Relaxed surfaces of Sr4Ir6O19 (I23)

Miller indices refer to the conventional cell with roughly a = 9.4 Å. A slab's termination, or an adsorbate's site, needn't be the most stable one. Unless it was free, the lattice is the bulk crystal's, which may come from another functional.

A (210) slab (36 Ir, 114 O and 24 Sr atoms, net moment 1.4 μB), relaxed in r2SCAN with the first 99 atoms held:
174
Lattice="9.2734 0 0 0 20.7359 0 0 0 30.8387" pbc="T T F"
O 0 10.951 11.924
O 4.601 2.194 12.027
O 9.238 4.027 12.078
O 1.487 8.657 12.194
O 4.637 16.006 12.181
O 7.786 8.625 12.258
O 7.342 15.892 12.33
Ir 0 15.92 12.354
O 1.931 15.956 12.362
Ir 4.637 19.398 12.42
Sr 1.38 1.851 12.472
O 4.637 9.202 12.506
O 0.036 14.049 12.771
Sr 3.257 6.838 12.867
O 0 0 13.089
O 3.333 0 13.089
O 5.94 0 13.089
Ir 1.496 10.368 13.089
Ir 7.777 10.368 13.089
Sr 3.257 13.898 13.312
O 0.036 6.687 13.408
O 4.637 11.534 13.672
Sr 1.38 18.885 13.706
Ir 4.637 1.338 13.758
Ir 0 4.816 13.825
O 1.931 4.78 13.817
O 7.342 4.844 13.849
O 7.786 12.111 13.921
O 4.637 4.73 13.997
O 1.487 12.079 13.985
O 9.238 16.709 14.101
O 4.601 18.542 14.151
O 3.15 2.404 14.331
O 6.124 2.436 14.267
O 0 9.785 14.255
O 2.706 9.671 14.403
Ir 4.637 9.699 14.427
O 6.568 9.735 14.435
Ir 0 13.177 14.494
Sr 6.016 16.366 14.546
O 0 2.982 14.58
O 4.672 7.828 14.844
Sr 7.894 0.617 14.94
Ir 3.141 4.147 15.163
Ir 6.133 4.147 15.163
O 1.303 14.515 15.163
O 4.637 14.515 15.163
O 7.97 14.515 15.163
Sr 7.894 7.677 15.385
O 4.672 0.466 15.481
O 0 5.313 15.746
Sr 6.016 12.664 15.78
Ir 0 15.853 15.832
Ir 4.637 19.331 15.898
O 6.568 19.295 15.89
O 2.706 19.359 15.922
O 3.15 5.89 15.994
O 6.124 5.858 16.058
O 0 19.245 16.071
O 4.601 10.488 16.174
O 9.238 12.322 16.225
O 4.637 3.564 16.328
O 1.487 16.951 16.341
O 7.786 16.919 16.405
Ir 0 3.478 16.501
O 1.931 3.514 16.509
O 7.342 3.45 16.477
Ir 4.637 6.956 16.567
Sr 1.38 10.146 16.619
O 4.637 17.497 16.654
O 0.036 1.607 16.918
Sr 3.257 15.132 17.014
O 0 8.294 17.236
O 3.333 8.294 17.236
O 5.94 8.294 17.236
Ir 1.496 18.662 17.236
Ir 7.777 18.662 17.236
Sr 3.257 1.457 17.459
O 0.036 14.982 17.555
O 4.637 19.828 17.819
Sr 1.38 6.443 17.853
Ir 4.637 9.632 17.905
Ir 0 13.111 17.972
O 1.931 13.075 17.964
O 7.342 13.139 17.996
O 4.637 13.024 18.144
O 1.487 20.373 18.132
O 7.786 20.405 18.068
O 9.238 4.267 18.248
O 4.601 6.101 18.298
O 6.124 10.73 18.414
O 0 18.08 18.402
O 3.15 10.699 18.478
Ir 0 0.735 18.641
O 2.706 17.965 18.55
Ir 4.637 17.993 18.574
O 6.568 18.029 18.582
Sr 6.016 3.925 18.693
O 0 11.276 18.727
O 2.977 10.634 7.752
O 3.817 13.443 7.966
O 0.019 16.463 8.014
Sr 1.416 14.406 8.546
Ir 4.25 11.511 8.55
O 5.916 12.421 8.862
O 0.483 3.895 9.041
O 0.382 12.548 9.303
O 9.247 19.107 9.426
Ir 4.684 13.75 9.616
Ir 9.271 17.326 9.56
Sr 1.217 10.481 9.72
O 1.914 17.206 9.667
O 7.357 17.285 9.721
O 4.724 10.262 9.914
O 4.642 17.124 9.88
O 9.077 8.422 9.97
O 6.191 14.786 10.14
O 3.204 14.875 10.192
Ir 0.282 4.869 10.419
O 0.006 15.506 10.454
Sr 6.057 8.119 10.623
Sr 7.969 13.033 10.791
O 1.363 6.343 10.886
O 8.09 6.097 10.977
Ir 3.134 16.623 11.002
Ir 6.121 16.559 10.967
O 4.879 6.311 11.299
O 4.621 12.932 11.364
Sr 7.905 19.796 11.402
Ir 9.271 7.588 11.587
O 0.008 17.723 11.606
Ir 4.648 11.027 11.749
O 6.562 10.984 11.738
Sr 5.916 4.385 11.849
O 2.731 11.015 11.751
O 3.166 18.364 11.799
O 6.131 18.295 11.859
O 4.768 16.195 18.779
Sr 7.36 15.69 18.924
Sr 7.827 8.883 19.061
O 4.617 2.064 19.328
Ir 3.154 12.395 19.301
O 7.946 1.966 19.449
Ir 6.121 12.468 19.407
O 1.278 2.018 19.502
Sr 5.982 0.177 19.625
O 4.678 8.752 19.624
Ir 9.214 3.441 19.947
O 9.207 13.506 19.889
O 6.561 6.85 20.073
Ir 4.597 6.882 20.087
O 2.612 6.984 20.056
O 4.661 18.871 20.136
O 6.12 14.069 20.236
O 9.205 6.773 20.302
O 4.574 11.833 20.487
Ir 9.27 11.655 20.591
O 7.678 4.303 20.67
O 1.337 4.521 20.725
O 4.548 4.999 20.712
O 7.375 11.71 20.671
O 1.914 11.905 20.708
O 0.164 9.867 20.935
Sr 3.164 2.883 21.011
Sr 2.842 9.544 21.075
Ir 7.698 6.038 21.408
Ir 1.398 6.388 21.532
O 4.511 7.291 21.936
O 1.515 7.976 22.345
Ir 4.536 5.248 22.631
O 9.11 5.899 22.648
O 6.35 5.518 22.673
O 2.691 5.576 22.706
O 4.371 3.52 23.141

A (110) slab (24 Ir, 76 O and 16 Sr atoms), relaxed in r2SCAN with the first 36 atoms held:
116
Lattice="9.2734 0 0 0 13.1146 0 0 0 27.7706" pbc="T T F"
O 0.036 0.314 12.154
O 4.637 2.357 12.214
O 0 4.2 12.214
O 4.672 6.871 12.154
O 0 8.914 12.214
O 4.637 10.757 12.214
O 7.342 2.202 12.319
O 2.706 8.759 12.319
Ir 0 2.221 12.35
O 1.931 2.252 12.369
Ir 4.637 8.778 12.35
O 6.568 8.81 12.369
Sr 3.257 0 12.62
O 3.15 4.669 12.633
Sr 7.894 6.557 12.62
O 7.786 11.227 12.633
O 6.124 4.619 12.683
O 1.487 11.176 12.683
Ir 4.637 5.499 13.513
Ir 0 12.057 13.513
O 9.238 2.417 14.257
O 4.601 8.974 14.257
O 1.303 0 14.571
O 4.637 0 14.571
O 7.97 0 14.571
Sr 6.016 1.951 14.571
Sr 1.38 4.606 14.571
O 0 6.557 14.571
O 3.333 6.557 14.571
O 5.94 6.557 14.571
Sr 1.38 8.509 14.571
Sr 6.016 11.163 14.571
O 4.601 4.14 14.885
O 9.238 10.698 14.885
Ir 0 1.058 15.629
Ir 4.637 7.615 15.629
O 4.478 2.59 7.828
O 9.114 9.147 7.828
O 3.231 0.198 8.023
O 7.868 6.756 8.023
O 5.933 0.138 8.12
O 1.296 6.695 8.12
O 0.212 0.041 8.342
Sr 1.404 1.974 8.322
Sr 6.111 4.728 8.252
O 4.849 6.598 8.342
Sr 6.041 8.531 8.322
Sr 1.475 11.285 8.252
O 9.147 4.142 8.386
O 4.51 10.7 8.386
Ir 4.625 1.098 8.822
Ir 9.262 7.655 8.822
Sr 7.825 0.027 9.95
O 6.12 2 9.869
Sr 3.189 6.584 9.95
O 1.483 8.558 9.869
O 3.162 1.785 10.048
O 7.799 8.342 10.048
O 1.928 4.273 10.197
Ir 9.265 4.366 10.187
O 6.565 10.83 10.197
Ir 4.628 10.923 10.187
O 9.244 2.383 10.394
O 4.627 4.204 10.385
O 7.345 4.445 10.367
O 0.053 6.272 10.379
O 4.608 8.94 10.394
O 9.264 10.762 10.385
O 2.708 11.002 10.367
O 4.69 12.829 10.379
Ir 3.161 3.268 11.293
Ir 6.121 3.272 11.298
Ir 1.484 9.829 11.298
Ir 7.797 9.825 11.293
Sr 7.768 6.497 16.403
Sr 3.132 13.054 16.403
O 1.532 1.955 16.499
O 6.168 8.512 16.499
O 7.686 1.776 16.589
O 3.049 8.334 16.589
Ir 4.606 4.294 16.801
O 6.544 4.283 16.833
O 1.907 10.841 16.833
Ir 9.243 10.851 16.801
O 4.528 2.332 16.925
O 2.63 4.479 16.942
O 4.756 6.225 16.948
O 9.165 8.89 16.925
O 7.267 11.036 16.942
O 0.119 12.782 16.948
O 9.213 4.091 17.06
O 4.576 10.648 17.06
Ir 7.684 3.166 17.936
Ir 3.047 9.723 17.936
Ir 1.475 3.197 17.952
Ir 6.111 9.754 17.952
O 4.663 0.244 18.506
O 0.026 6.801 18.506
Sr 3.083 6.5 18.616
Sr 7.719 13.057 18.616
Ir 4.563 2.197 18.831
O 9.203 2.284 18.8
O 4.547 4.165 18.767
O 4.567 8.842 18.8
Ir 9.2 8.754 18.831
O 9.184 10.723 18.767
O 2.684 2.142 19.02
O 7.321 8.7 19.02
O 6.468 2.099 19.057
O 1.831 8.657 19.057
O 7.574 4.57 19.423
O 2.937 11.127 19.423
O 1.501 4.607 19.534
O 6.138 11.165 19.534
Ir 9.141 5.368 19.656
Ir 4.504 11.925 19.656

A (111) slab (24 Ir, 76 O and 16 Sr atoms, net moment 7 μB), relaxed in r2SCAN with the first 47 atoms held:
116
Lattice="13.1146 0 0 6.5573 11.3575 0 0 0 25.831" pbc="T T F"
O 2.202 0.909 11.101
O 11.227 1.453 11.101
O 13.115 4.85 11.129
O 10.757 8.933 11.129
O 15.472 8.933 11.129
O 6.243 8.996 11.101
Sr 6.557 1.533 11.174
Ir 12.057 3.175 11.241
Sr 4.606 4.912 11.174
Sr 8.509 4.912 11.174
Ir 17.451 8.854 11.241
Ir 9.836 10.686 11.241
Ir 9.836 0.671 12.19
Ir 2.221 2.504 12.19
Ir 7.615 8.182 12.19
O 4.2 2.425 12.302
O 8.914 2.425 12.302
O 6.557 6.508 12.302
O 13.428 2.42 12.371
O 8.496 9.876 12.371
O 17.419 10.42 12.371
O 11.176 3.91 12.777
O 17.255 7.724 12.777
O 10.913 11.081 12.777
O 13.115 7.572 13.054
Sr 0 0 13.341
O 15.367 4.091 13.29
O 8.974 7.361 13.29
O 15.003 11.263 13.29
O 2.357 1.361 13.806
O 6.243 1.425 13.778
O 10.757 1.361 13.806
O 8.759 4.695 13.778
O 4.669 5.238 13.778
O 6.557 8.636 13.806
Ir 4.336 1.282 13.918
Ir 9.836 3.114 13.918
Sr 13.115 5.319 13.851
Ir 5.499 6.961 13.918
Sr 11.163 8.698 13.851
Sr 15.066 8.698 13.851
Ir 7.615 0.611 14.867
Ir 3.279 4.457 14.867
Ir 8.778 6.29 14.867
O 10.757 6.211 14.979
O 15.472 6.211 14.979
O 13.115 10.293 14.979
O 14.863 3.481 7.921
O 8.698 8.103 7.921
O 15.783 11.131 7.921
O 0 0 7.975
Sr 6.557 3.786 8.229
O 6.422 1.265 8.577
O 8.808 4.929 8.577
O 12.483 4.976 8.578
O 4.442 5.163 8.577
O 15.679 8.323 8.578
O 11.182 9.417 8.578
Sr 1.867 1.079 8.666
Sr 11.246 1.077 8.666
Sr 6.558 9.201 8.666
Ir 10.629 5.114 8.792
Ir 16.486 6.648 8.792
Ir 12.229 10.953 8.792
O 14.747 6.021 8.886
O 10.956 6.933 8.886
O 13.641 9.761 8.886
Ir 14.077 4.236 9.36
Ir 9.745 8.406 9.36
Ir 15.522 10.073 9.36
O 13.125 2.563 9.696
O 8.772 10.067 9.696
O 17.447 10.085 9.696
O 4.417 0.358 9.965
O 10.596 3.646 9.965
O 4.659 7.354 9.965
O 6.557 3.786 10.467
O 8.757 0.242 10.564
O 2.388 3.652 10.564
O 8.526 7.463 10.564
Sr 13.115 7.572 10.615
O 8.54 2.301 15.076
O 4.28 2.811 15.076
O 6.852 6.245 15.076
O 4.096 0.113 15.45
O 10.968 3.491 15.45
O 4.607 7.753 15.45
Sr 6.557 3.786 15.665
O 14.839 3.664 15.79
O 8.868 8.032 15.79
O 15.637 11.019 15.79
O 0 0 15.891
Sr 2.074 1.213 16.409
Sr 11.027 1.19 16.409
O 12.793 5.072 16.421
O 15.44 8.543 16.421
Sr 6.571 8.954 16.409
O 11.11 9.1 16.421
O 6.596 1.112 16.472
O 4.222 5.089 16.472
O 8.854 5.157 16.472
Ir 10.805 5.001 16.661
Ir 16.496 6.857 16.661
Ir 12.043 10.858 16.661
Ir 14.244 4.513 17.419
Ir 9.901 8.123 17.419
Ir 15.199 10.079 17.419
O 15.132 5.989 17.907
O 10.735 6.616 17.907
O 13.477 10.11 17.907
O 4.466 0.038 18.035
O 10.849 3.849 18.035
O 4.357 7.471 18.035
O 14.482 2.968 18.246
O 8.444 8.689 18.246
O 16.418 11.057 18.246
